Relaxed structures: I4/mcm TlInSe2(211) on I-4 ZnIn2Te4(100)

2 cells of TlInSe2(211) on 2 of ZnIn2Te4(100), with [11-3] along [010]; the film is strained by +4.9% and +3.8% in the plane and −3.3% along its normal. The learned potential PET-MAD placed the film on the substrate, for up to three pairs of terminations. DFT then relaxed up to 6 Å on each side of the interface, with the rest of the substrate held and the rest of the film rigid, and the same atoms of each slab alone.

The interface (60 In, 56 Se, 64 Te, 28 Tl and 16 Zn atoms), relaxed in r2SCAN+rVV10:
224
Lattice="-12.3058 0 0 -6.1529 -12.3832 0 0 0 60.48" pbc="T T F"
Te -7.63 -1.482 6.61
Te -1.477 -1.482 6.61
Te -10.679 -4.815 6.676
Te -4.526 -4.815 6.676
In -12.27 -3.204 8.18
In -6.117 -3.204 8.18
Zn -9.626 -5.72 8.769
Zn -3.473 -5.72 8.769
In -8.804 -0.511 8.823
In -2.651 -0.511 8.823
Te -10.856 -7.817 9.758
Te -4.704 -7.817 9.758
Te -13.616 -10.713 9.888
Te -7.463 -10.713 9.888
Te -13.972 -4.46 10.119
Te -7.819 -4.46 10.119
Te -10.823 -1.714 10.215
Te -4.67 -1.714 10.215
In -15.401 -9.27 11.547
In -9.248 -9.27 11.547
Zn -12.304 -12.354 11.552
Zn -6.152 -12.354 11.552
In -12.317 -6.197 11.551
In -6.164 -6.197 11.551
Te -7.782 -1.637 12.853
Te -1.629 -1.637 12.853
Te -10.54 -4.555 12.99
Te -4.387 -4.555 12.99
Te -17.148 -10.746 13.172
Te -10.995 -10.746 13.172
Te -13.753 -7.829 13.309
Te -7.6 -7.829 13.309
Zn -9.229 -6.192 14.619
Zn -3.076 -6.192 14.619
In -12.306 -3.096 14.619
In -6.153 -3.096 14.619
In -9.229 0 14.619
In -3.077 0 14.619
Te -10.858 -7.829 15.929
Te -4.705 -7.829 15.929
Te -13.616 -10.746 16.066
Te -7.463 -10.746 16.066
Te -14.072 -4.555 16.248
Te -7.919 -4.555 16.248
Te -10.677 -1.637 16.385
Te -4.524 -1.637 16.385
In -15.382 -9.287 17.695
In -9.229 -9.287 17.695
In -12.306 -6.192 17.695
In -6.153 -6.192 17.695
Zn -6.153 0 17.695
Zn 0 0 17.695
Te -7.782 -1.637 19.006
Te -1.629 -1.637 19.006
Te -10.54 -4.555 19.143
Te -4.387 -4.555 19.143
Te -17.148 -10.746 19.324
Te -10.995 -10.746 19.324
Te -13.753 -7.829 19.461
Te -7.6 -7.829 19.461
Zn -9.229 -6.192 20.772
Zn -3.076 -6.192 20.772
In -12.306 -3.096 20.772
In -6.153 -3.096 20.772
In -9.229 0 20.772
In -3.077 0 20.772
Te -10.858 -7.829 22.082
Te -4.705 -7.829 22.082
Te -13.616 -10.746 22.219
Te -7.463 -10.746 22.219
Te -14.072 -4.555 22.401
Te -7.919 -4.555 22.401
Te -10.677 -1.637 22.538
Te -4.524 -1.637 22.538
In -15.382 -9.287 23.848
In -9.229 -9.287 23.848
In -12.306 -6.192 23.848
In -6.153 -6.192 23.848
Zn -6.153 0 23.848
Zn 0 0 23.848
Te -7.782 -1.637 25.159
Te -1.629 -1.637 25.159
Te -10.54 -4.555 25.296
Te -4.387 -4.555 25.296
Te -17.148 -10.746 25.477
Te -10.995 -10.746 25.477
Te -13.753 -7.829 25.614
Te -7.6 -7.829 25.614
Zn -3.062 -6.156 26.934
Zn -9.213 -6.144 26.935
In -12.325 -3.127 26.912
In -6.127 -3.069 26.927
In -9.227 -0.011 26.925
In -3.087 -0.028 26.925
Te -4.587 -7.896 28.233
Te -7.551 -10.652 28.308
Te -13.773 -10.614 28.379
Te -10.621 -7.881 28.366
Te -14.047 -4.551 28.604
Te -7.915 -4.479 28.587
Te -10.687 -1.686 28.686
Te -4.55 -1.611 28.744
Zn -18.165 -12.028 29.617
Zn -11.945 -11.866 29.683
In -6.522 -6.613 29.718
In -12.706 -6.748 29.762
In -9.157 -9.432 30.348
In -15.478 -9.318 30.31
Te -16.815 -11.344 31.669
Te -10.828 -11.015 31.774
Te -7.487 -7.871 31.93
Te -14.22 -7.455 31.94
Tl -11.137 -7.748 33.786
Tl -8.046 -1.008 33.945
In -5.752 -10.145 34.08
Se -1.054 -1.859 34.058
Se -4.187 -8.059 34.249
Se -8.224 -9.989 34.486
Se -9.308 -3.826 34.506
Se -5.206 -3.753 34.452
In -2.743 -3.723 34.603
Se -12.613 -10.181 34.789
Se -13.364 -5.627 35.172
In -11.77 -3.511 35.313
Tl -4.59 -0.672 35.313
Se -16.533 -11.873 35.408
Tl -7.639 -6.901 35.406
In -15.039 -9.71 35.641
Tl -7.474 -12.273 36.695
Tl -4.504 -6.042 36.839
In -8.8 -3.147 36.987
In -11.941 -9.344 37.177
Se -10.355 -7.234 37.153
Se -7.264 -0.996 37.168
Se -3.224 -2.851 37.63
Se -6.288 -9.05 37.654
Se -11.258 -2.87 37.809
Se -14.386 -8.964 38.035
Se -10.292 -11.018 38.317
Se -7.229 -4.803 38.279
In -8.767 -8.877 38.495
Tl -13.506 -5.716 38.467
In -5.711 -2.664 38.488
Tl -16.682 -11.957 38.63
Tl -13.365 -11.462 40.059
In -5.707 -8.333 40.101
Tl -10.289 -5.271 40.059
In -2.63 -2.141 40.101
Se -4.166 -6.202 40.312
Se -1.089 -0.011 40.312
Se -12.355 -8.087 40.744
Se -9.278 -1.895 40.744
Se -8.196 -8.102 40.937
Se -5.119 -1.911 40.937
Se -16.389 -9.985 41.373
Se -13.313 -3.793 41.373
Tl -10.25 -10.926 41.627
In -14.844 -7.857 41.579
Tl -7.174 -4.735 41.627
In -11.768 -1.665 41.579
Tl -7.098 -10.492 43.149
Tl -4.021 -4.3 43.149
In -11.745 -7.362 43.192
In -8.669 -1.171 43.192
Se -13.281 -11.424 43.403
Se -10.204 -5.232 43.403
Se -6.088 -7.116 43.834
Se -3.011 -0.925 43.834
Se -14.235 -7.132 44.028
Se -11.158 -0.941 44.028
Se -10.122 -9.015 44.464
Se -7.045 -2.823 44.464
Tl -16.289 -9.956 44.717
In -8.577 -6.886 44.67
Tl -13.212 -3.764 44.717
In -5.5 -0.695 44.67
Tl -13.136 -9.522 46.239
Tl -10.06 -3.33 46.239
In -5.478 -6.392 46.282
In -2.401 -0.201 46.282
Se -7.013 -10.453 46.493
Se -3.937 -4.262 46.493
Se -15.203 -12.338 46.924
Se -12.126 -6.146 46.924
Se -11.044 -12.354 47.118
Se -7.967 -6.162 47.118
Se -16.16 -8.045 47.554
Se -13.084 -1.853 47.554
In -17.692 -12.108 47.76
Tl -10.022 -8.986 47.807
In -14.615 -5.916 47.76
Tl -6.945 -2.794 47.807
Tl -6.869 -8.552 49.329
Tl -3.793 -2.36 49.329
In -14.593 -11.614 49.372
In -11.517 -5.422 49.372
Se -13.049 -9.491 49.595
Se -9.972 -3.3 49.595
Se -8.954 -11.401 50.012
Se -5.877 -5.209 50.012
Se -17.071 -11.407 50.207
Se -13.995 -5.215 50.207
Se -9.929 -7.115 50.609
Se -6.853 -0.924 50.609
In -11.431 -11.202 50.784
In -8.355 -5.01 50.784
Tl -16.146 -7.769 50.948
Tl -13.07 -1.578 50.948
In -8.455 -10.661 52.518
In -5.378 -4.47 52.518
Se -6.831 -8.595 52.606
Tl -13.125 -8.156 52.577
Se -3.755 -2.404 52.606
Tl -10.049 -1.964 52.577
In -17.431 -10.545 52.988
In -14.354 -4.353 52.988
Se -10.961 -10.457 53.255
Se -14.963 -10.446 53.343
Se -11.887 -4.255 53.343
Se -7.885 -4.265 53.255
Se -6.832 -12.359 53.666
Se -3.755 -6.168 53.666
Tl -10.013 -6.712 53.77
Tl -6.937 -0.52 53.77

The strained slab of I4/mcm TlInSe2(211) alone (28 In, 56 Se and 28 Tl atoms), relaxed in r2SCAN+rVV10:
112
Lattice="-12.3058 0 0 -6.1529 -12.3832 0 0 0 33.6" pbc="T T F"
Tl -10.943 -7.272 6.949
Se -4.261 -8.042 7.124
Se -1.174 -1.796 7.1
Tl -6.98 -1.498 7.052
Se -8.432 -9.696 7.413
Se -12.478 -9.941 7.513
Se -5.322 -4 7.534
Se -9.364 -3.802 7.523
In -5.967 -9.867 7.775
In -2.882 -3.589 7.76
Tl -10.082 -12.081 8.059
Se -16.594 -11.81 8.164
Se -13.468 -5.554 8.16
In -14.976 -9.727 8.306
Tl -7.607 -6.47 8.324
In -11.848 -3.478 8.274
Tl -4.355 -6.25 9.728
In -11.962 -9.268 10.002
In -8.876 -3.061 9.991
Tl -1.071 -0.24 9.953
Se -7.3 -0.952 10.137
Se -10.405 -7.128 10.162
Se -6.334 -9.025 10.577
Se -3.229 -2.839 10.578
Se -14.419 -9.038 10.802
Se -11.354 -2.81 10.784
Se -10.328 -10.968 11.164
Se -7.284 -4.759 11.22
Tl -16.434 -11.877 11.409
In -8.813 -8.833 11.404
Tl -13.523 -5.729 11.41
In -5.722 -2.637 11.391
Tl -13.343 -11.476 12.994
In -5.685 -8.346 13.036
Tl -10.267 -5.284 12.994
In -2.608 -2.154 13.036
Se -4.144 -6.215 13.247
Se -1.068 -0.024 13.247
Se -12.333 -8.1 13.679
Se -9.257 -1.908 13.679
Se -8.174 -8.116 13.872
Se -5.098 -1.924 13.872
Se -16.367 -9.998 14.308
Se -13.291 -3.807 14.308
In -14.822 -7.87 14.514
In -11.746 -1.678 14.514
Tl -10.229 -10.94 14.562
Tl -7.152 -4.748 14.562
Tl -7.076 -10.505 16.084
In -11.723 -7.376 16.126
Tl -4 -4.314 16.084
In -8.647 -1.184 16.126
Se -13.259 -11.437 16.337
Se -10.183 -5.245 16.337
Se -6.066 -7.13 16.769
Se -2.99 -0.938 16.769
Se -14.213 -7.145 16.962
Se -11.136 -0.954 16.962
Se -10.1 -9.028 17.398
Se -7.024 -2.837 17.398
In -8.555 -6.9 17.605
In -5.479 -0.708 17.605
Tl -16.267 -9.969 17.652
Tl -13.191 -3.778 17.652
Tl -13.115 -9.535 19.174
In -5.456 -6.406 19.217
Tl -10.038 -3.343 19.174
In -2.38 -0.214 19.217
Se -6.992 -10.466 19.428
Se -3.915 -4.275 19.428
Se -15.181 -12.351 19.859
Se -12.105 -6.159 19.859
Se -11.022 -12.367 20.053
Se -7.946 -6.175 20.053
Se -16.139 -8.058 20.489
Se -13.062 -1.866 20.489
In -17.67 -12.121 20.695
Tl -10 -8.999 20.742
In -14.594 -5.929 20.695
Tl -6.923 -2.807 20.742
In -14.571 -11.627 22.307
Tl -6.848 -8.565 22.264
In -11.495 -5.435 22.307
Tl -3.771 -2.373 22.264
Se -13.027 -9.504 22.53
Se -9.951 -3.313 22.53
Se -8.932 -11.414 22.946
Se -5.856 -5.223 22.946
Se -17.05 -11.42 23.142
Se -13.973 -5.228 23.142
Se -9.907 -7.129 23.544
Se -6.831 -0.937 23.544
In -11.41 -11.215 23.719
In -8.333 -5.023 23.719
Tl -16.125 -7.783 23.883
Tl -13.048 -1.591 23.883
In -8.433 -10.674 25.453
Se -6.809 -8.608 25.541
Tl -13.104 -8.169 25.512
In -5.356 -4.483 25.453
Se -3.733 -2.417 25.541
Tl -10.027 -1.977 25.512
In -17.409 -10.558 25.922
In -14.333 -4.366 25.922
Se -10.939 -10.47 26.189
Se -7.863 -4.278 26.189
Se -14.941 -10.46 26.278
Se -11.865 -4.268 26.278
Se -6.81 -12.372 26.601
Se -3.733 -6.181 26.601
Tl -9.992 -6.725 26.705
Tl -6.915 -0.534 26.705
